Relaxed point defects in Li8Au (I4/mmm)

Each is one defect in a periodic cell, named by the atoms that it adds and removes. Nearby atoms may have rearranged, and its site needn't be the most stable one. Unless it was free, the lattice is the bulk crystal's, which may come from another functional.

One Li vacancy (Au6Li47), relaxed in r2SCAN:
53
Lattice="8.8206 0 -4.1751 0 -8.8206 -4.1751 -8.8206 8.8206 -4.1751" pbc="T T T"
Li -1.338 -1.369 -10.402
Li 1.335 -1.413 -10.438
Li 1.187 1.23 -10.354
Li -1.484 1.373 -10.438
Li 3.087 -5.775 -8.485
Li 5.8 -5.732 -8.367
Li 3.098 -3.064 -8.381
Li -3.372 3.267 -8.353
Li 0.056 5.969 -8.382
Li -2.993 -2.988 -8.277
Li 0.053 -2.873 -8.3
Au -0.044 -0.061 -8.321
Li 2.776 0.021 -8.346
Li -6.13 0.122 -8.34
Li -2.845 0.066 -8.345
Li -0.062 2.786 -8.347
Au 4.573 -4.285 -6.411
Au -4.378 -4.378 -6.263
Li 7.308 -4.422 -6.272
Li 4.42 -1.579 -6.265
Li -4.449 -1.508 -6.28
Li -1.339 -1.339 -6.263
Li 1.281 1.281 -6.263
Li -1.451 1.394 -6.282
Li 4.403 1.582 -6.256
Li -4.621 1.838 -6.334
Li -7.014 4.21 -6.334
Li -1.579 4.42 -6.26
Li 1.582 4.403 -6.269
Li -4.422 7.308 -6.253
Li 4.21 -7.014 -6.191
Li 1.838 -4.621 -6.191
Li -1.508 -4.449 -6.246
Li 1.394 -1.451 -6.243
Au -4.285 4.573 -6.114
Li 0.122 -6.13 -4.186
Li 3.267 -3.372 -4.172
Li -2.988 -2.993 -4.248
Li 5.919 -2.902 -4.175
Li 0.066 -2.845 -4.18
Li 2.786 -0.062 -4.178
Au 8.751 -0.07 -4.175
Au -0.061 -0.044 -4.205
Li -2.873 0.053 -4.225
Li 0.021 2.776 -4.179
Li -5.732 5.8 -4.159
Li 5.969 0.056 -4.144
Li -3.064 3.098 -4.145
Li -5.775 3.087 -4.04
Li 1.23 1.187 -2.172
Li 1.373 -1.484 -2.087
Li -1.369 -1.338 -2.123
Li -1.413 1.335 -2.087
